Relaxed structures from a DFT study of HMe-amd adsorbed on Al-terminated RuAl(100)

They can include metastable forms and reference structures, such as a clean host or a free molecule. Learned potentials proposed many of the starting structures, and made any amorphous part.

A slab (Al48C4H10N2Ru36), relaxed in rev-vdW-DF2 with the first 48 atoms held:
100
Lattice="10.7907 0 0 -4.1503 9.9606 0 0 0 27.5" pbc="T T F"
Al 0 0 6
Al 4.15 0.83 6
Al 8.3 1.66 6
Al 1.66 2.49 6
Al 5.81 3.32 6
Al -0.83 4.15 6
Al 3.32 4.98 6
Al 7.471 5.81 6
Al 0.83 6.64 6
Al 4.98 7.471 6
Al -1.66 8.3 6
Al 2.49 9.131 6
Ru 2.075 0.415 7.496
Ru 6.225 1.245 7.496
Ru -0.415 2.075 7.496
Ru 3.735 2.905 7.496
Ru 7.886 3.735 7.496
Ru 1.245 4.565 7.496
Ru 5.395 5.395 7.496
Ru -1.245 6.225 7.496
Ru 2.905 7.056 7.496
Ru 7.055 7.886 7.496
Ru 0.415 8.716 7.496
Ru 4.565 9.546 7.496
Al 0 0 8.993
Al 4.15 0.83 8.993
Al 8.3 1.66 8.993
Al 1.66 2.49 8.993
Al 5.81 3.32 8.993
Al -0.83 4.15 8.993
Al 3.32 4.98 8.993
Al 7.471 5.81 8.993
Al 0.83 6.64 8.993
Al 4.98 7.471 8.993
Al -1.66 8.3 8.993
Al 2.49 9.131 8.993
Ru 2.075 0.415 10.489
Ru 6.225 1.245 10.489
Ru -0.415 2.075 10.489
Ru 3.735 2.905 10.489
Ru 7.886 3.735 10.489
Ru 1.245 4.565 10.489
Ru 5.395 5.395 10.489
Ru -1.245 6.225 10.489
Ru 2.905 7.056 10.489
Ru 7.055 7.886 10.489
Ru 0.415 8.716 10.489
Ru 4.565 9.546 10.489
Al 0.001 0.008 11.977
Al 4.164 0.761 11.97
Al 8.306 1.661 11.985
Al 1.61 2.478 11.964
Al 5.883 3.335 11.963
Al -0.846 4.145 11.972
Al 3.313 5.04 11.966
Al 7.457 5.805 11.981
Al 0.832 6.673 11.986
Al 4.97 7.459 11.985
Al -1.652 8.31 11.982
Al 2.488 9.109 11.996
Ru 3.765 2.899 13.281
Ru 2.091 0.454 13.549
Ru 6.203 1.251 13.539
Ru 1.246 4.569 13.479
Ru -1.252 6.236 13.525
Ru 7.051 7.888 13.524
Ru 4.569 9.537 13.532
Ru -0.397 2.084 13.566
Ru 7.883 3.737 13.557
Ru 5.355 5.358 13.588
Ru 2.907 7.016 13.604
Ru 0.409 8.746 13.596
Al 0.02 0.011 14.801
Al 8.295 1.655 14.787
Al -0.813 4.163 14.789
Al 7.456 5.808 14.793
Al 0.82 6.623 14.804
Al 4.985 7.455 14.816
Al -1.67 8.33 14.804
Al 2.491 9.14 14.813
Al 4.108 0.967 14.943
Al 1.75 2.55 14.865
Al 5.787 3.3 14.874
Al 3.283 4.764 14.9
N 2.842 3.244 16.415
C 3.896 2.204 16.699
N 5.261 2.891 16.816
H 5.922 2.134 17.044
H 1.365 4.493 17.233
H 4.811 4.829 17.524
C 2.103 3.756 17.592
H 2.656 0.849 17.837
C 5.413 3.962 17.828
H 6.467 4.276 17.852
C 3.613 1.383 17.951
H 4.393 0.613 18.076
H 1.546 2.963 18.122
H 2.75 4.263 18.326
H 5.109 3.631 18.833
H 3.557 1.962 18.893

A slab (Al48C4H10N2Ru36), relaxed in rev-vdW-DF2 with the first 48 atoms held:
100
Lattice="10.7907 0 0 -4.1503 9.9606 0 0 0 27.5" pbc="T T F"
Al 0 0 6
Al 4.15 0.83 6
Al 8.3 1.66 6
Al 1.66 2.49 6
Al 5.81 3.32 6
Al -0.83 4.15 6
Al 3.32 4.98 6
Al 7.471 5.81 6
Al 0.83 6.64 6
Al 4.98 7.471 6
Al -1.66 8.3 6
Al 2.49 9.131 6
Ru 2.075 0.415 7.496
Ru 6.225 1.245 7.496
Ru -0.415 2.075 7.496
Ru 3.735 2.905 7.496
Ru 7.886 3.735 7.496
Ru 1.245 4.565 7.496
Ru 5.395 5.395 7.496
Ru -1.245 6.225 7.496
Ru 2.905 7.056 7.496
Ru 7.055 7.886 7.496
Ru 0.415 8.716 7.496
Ru 4.565 9.546 7.496
Al 0 0 8.993
Al 4.15 0.83 8.993
Al 8.3 1.66 8.993
Al 1.66 2.49 8.993
Al 5.81 3.32 8.993
Al -0.83 4.15 8.993
Al 3.32 4.98 8.993
Al 7.471 5.81 8.993
Al 0.83 6.64 8.993
Al 4.98 7.471 8.993
Al -1.66 8.3 8.993
Al 2.49 9.131 8.993
Ru 2.075 0.415 10.489
Ru 6.225 1.245 10.489
Ru -0.415 2.075 10.489
Ru 3.735 2.905 10.489
Ru 7.886 3.735 10.489
Ru 1.245 4.565 10.489
Ru 5.395 5.395 10.489
Ru -1.245 6.225 10.489
Ru 2.905 7.056 10.489
Ru 7.055 7.886 10.489
Ru 0.415 8.716 10.489
Ru 4.565 9.546 10.489
Al 4.156 0.832 11.983
Al 8.249 1.647 11.965
Al 1.73 2.506 11.964
Al 5.792 3.315 11.972
Al -0.836 4.207 11.965
Al 3.307 4.975 11.981
Al 7.471 5.844 11.985
Al 0.82 6.629 11.985
Al 4.987 7.481 11.983
Al -1.663 8.28 11.995
Al 2.493 9.139 11.979
Al 6.655 9.891 11.969
Ru -0.387 2.062 13.283
Ru 2.051 0.425 13.538
Ru 7.883 3.739 13.476
Ru 5.387 5.407 13.525
Ru 2.901 7.057 13.524
Ru 0.42 8.705 13.532
Ru 6.243 1.254 13.567
Ru 3.73 2.908 13.559
Ru 1.21 4.528 13.587
Ru -1.244 6.186 13.598
Ru 7.048 7.918 13.595
Ru 4.585 9.588 13.556
Al 4.144 0.824 14.775
Al 5.826 3.334 14.791
Al 3.307 4.978 14.802
Al 7.46 5.795 14.8
Al 0.834 6.623 14.817
Al 4.97 7.5 14.806
Al -1.661 8.309 14.806
Al 2.511 9.14 14.801
Al 8.383 1.724 14.874
Al 1.635 2.464 14.891
Al -0.863 3.935 14.878
Al -0.03 0.14 14.958
N 9.482 2.414 16.407
C -0.258 1.373 16.71
N 1.061 2.151 16.863
H 2.308 0.504 17.272
H 0.844 3.062 17.297
H 8.167 3.815 17.258
H 3.017 2.097 17.65
C 8.857 3.026 17.598
C 2.096 1.498 17.692
H 9.197 0.109 17.811
C 10.188 0.567 17.959
H 6.748 9.7 18.106
H 8.273 2.308 18.199
H -1.192 3.503 18.268
H 1.779 1.389 18.739
H 10.151 1.153 18.898

A slab (Al48C4H10N2Ru36), relaxed in rev-vdW-DF2 with the first 48 atoms held:
100
Lattice="10.7907 0 0 -4.1503 9.9606 0 0 0 27.5" pbc="T T F"
Al 0 0 6
Al 4.15 0.83 6
Al 8.3 1.66 6
Al 1.66 2.49 6
Al 5.81 3.32 6
Al -0.83 4.15 6
Al 3.32 4.98 6
Al 7.471 5.81 6
Al 0.83 6.64 6
Al 4.98 7.471 6
Al -1.66 8.3 6
Al 2.49 9.131 6
Ru 2.075 0.415 7.496
Ru 6.225 1.245 7.496
Ru -0.415 2.075 7.496
Ru 3.735 2.905 7.496
Ru 7.886 3.735 7.496
Ru 1.245 4.565 7.496
Ru 5.395 5.395 7.496
Ru -1.245 6.225 7.496
Ru 2.905 7.056 7.496
Ru 7.055 7.886 7.496
Ru 0.415 8.716 7.496
Ru 4.565 9.546 7.496
Al 0 0 8.993
Al 4.15 0.83 8.993
Al 8.3 1.66 8.993
Al 1.66 2.49 8.993
Al 5.81 3.32 8.993
Al -0.83 4.15 8.993
Al 3.32 4.98 8.993
Al 7.471 5.81 8.993
Al 0.83 6.64 8.993
Al 4.98 7.471 8.993
Al -1.66 8.3 8.993
Al 2.49 9.131 8.993
Ru 2.075 0.415 10.489
Ru 6.225 1.245 10.489
Ru -0.415 2.075 10.489
Ru 3.735 2.905 10.489
Ru 7.886 3.735 10.489
Ru 1.245 4.565 10.489
Ru 5.395 5.395 10.489
Ru -1.245 6.225 10.489
Ru 2.905 7.056 10.489
Ru 7.055 7.886 10.489
Ru 0.415 8.716 10.489
Ru 4.565 9.546 10.489
Al 10.784 0.003 11.958
Al 4.154 0.845 11.968
Al 8.297 1.663 11.968
Al 1.667 2.502 11.974
Al 5.807 3.318 11.977
Al -0.818 4.15 11.972
Al 3.318 4.976 11.988
Al 7.461 5.804 11.967
Al 0.835 6.632 11.965
Al 4.975 7.464 11.966
Al -1.66 8.297 11.956
Al 2.491 9.129 11.968
Ru 2.062 0.407 13.501
Ru -0.409 2.074 13.531
Ru 7.896 3.736 13.533
Ru 5.379 5.385 13.541
Ru -1.253 6.226 13.517
Ru 2.905 7.038 13.546
Ru 7.059 7.891 13.515
Ru 0.41 8.714 13.505
Ru 4.566 9.549 13.515
Ru 6.224 1.255 13.552
Ru 3.736 2.921 13.565
Ru 1.265 4.571 13.562
Al 4.125 0.813 14.76
Al 8.307 1.658 14.792
Al 1.671 2.481 14.799
Al 5.84 3.348 14.826
Al -0.817 4.156 14.79
Al 7.456 5.813 14.78
Al 0.813 6.646 14.774
Al 4.989 7.473 14.763
Al -1.657 8.301 14.787
Al 2.488 9.123 14.772
Al 6.637 9.959 14.793
Al 3.326 4.989 14.97
H 4.282 2.82 16.542
N 3.654 5.135 17.002
N 5.043 3.282 17.096
H 2.125 6.548 17.185
H 5.902 1.408 17.339
C 4.591 4.476 17.645
C 3.059 6.282 17.698
H 3.708 7.175 17.667
C 5.809 2.337 17.919
H 6.824 2.717 18.102
H 2.825 6.038 18.746
H 6.366 4.795 18.787
H 5.313 2.121 18.879
C 5.284 4.968 18.878
H 5.12 6.039 19.026
H 4.944 4.436 19.782

A slab (Al48C4H10N2Ru36), relaxed in rev-vdW-DF2 with the first 48 atoms held:
100
Lattice="10.7907 0 0 -4.1503 9.9606 0 0 0 27.5" pbc="T T F"
Al 0 0 6
Al 4.15 0.83 6
Al 8.3 1.66 6
Al 1.66 2.49 6
Al 5.81 3.32 6
Al -0.83 4.15 6
Al 3.32 4.98 6
Al 7.471 5.81 6
Al 0.83 6.64 6
Al 4.98 7.471 6
Al -1.66 8.3 6
Al 2.49 9.131 6
Ru 2.075 0.415 7.496
Ru 6.225 1.245 7.496
Ru -0.415 2.075 7.496
Ru 3.735 2.905 7.496
Ru 7.886 3.735 7.496
Ru 1.245 4.565 7.496
Ru 5.395 5.395 7.496
Ru -1.245 6.225 7.496
Ru 2.905 7.056 7.496
Ru 7.055 7.886 7.496
Ru 0.415 8.716 7.496
Ru 4.565 9.546 7.496
Al 0 0 8.993
Al 4.15 0.83 8.993
Al 8.3 1.66 8.993
Al 1.66 2.49 8.993
Al 5.81 3.32 8.993
Al -0.83 4.15 8.993
Al 3.32 4.98 8.993
Al 7.471 5.81 8.993
Al 0.83 6.64 8.993
Al 4.98 7.471 8.993
Al -1.66 8.3 8.993
Al 2.49 9.131 8.993
Ru 2.075 0.415 10.489
Ru 6.225 1.245 10.489
Ru -0.415 2.075 10.489
Ru 3.735 2.905 10.489
Ru 7.886 3.735 10.489
Ru 1.245 4.565 10.489
Ru 5.395 5.395 10.489
Ru -1.245 6.225 10.489
Ru 2.905 7.056 10.489
Ru 7.055 7.886 10.489
Ru 0.415 8.716 10.489
Ru 4.565 9.546 10.489
Al 4.149 0.828 11.957
Al 8.304 1.649 11.963
Al 1.657 2.491 11.96
Al 5.807 3.341 11.966
Al -0.83 4.151 11.96
Al 3.332 4.991 11.977
Al 7.458 5.815 11.973
Al 0.848 6.643 11.968
Al 4.982 7.463 11.994
Al -1.675 8.298 11.968
Al 2.496 9.121 11.965
Al 6.635 9.953 11.97
Ru 2.078 0.418 13.52
Ru 6.222 1.242 13.504
Ru -0.412 2.08 13.517
Ru 3.726 2.901 13.508
Ru 7.889 3.734 13.516
Ru 1.243 4.563 13.526
Ru -1.227 6.227 13.514
Ru 0.403 8.715 13.52
Ru 5.393 5.42 13.609
Ru 2.929 7.061 13.556
Ru 7.034 7.881 13.556
Ru 4.567 9.524 13.552
Al 0.007 0.01 14.778
Al 4.151 0.832 14.787
Al 8.302 1.655 14.764
Al 1.659 2.488 14.793
Al 5.803 3.297 14.751
Al -0.833 4.149 14.79
Al 3.304 4.97 14.794
Al 7.516 5.818 14.773
Al 0.85 6.646 14.786
Al -1.677 8.298 14.784
Al 2.468 9.133 14.766
Al 4.974 7.5 15.032
H 5.651 5.339 16.487
H 4.151 9.535 16.888
N 5.017 7.642 17.084
H 6.714 3.654 17.546
N 5.906 5.55 17.476
C 4.548 8.893 17.685
C 5.521 6.758 17.929
H 5.364 9.453 18.176
C 6.465 4.461 18.252
H 3.746 8.72 18.423
H 7.398 4.752 18.758
H 5.755 4.062 18.995
C 5.704 7.062 19.389
H 6.364 7.934 19.516
H 6.134 6.218 19.935
H 4.741 7.32 19.853
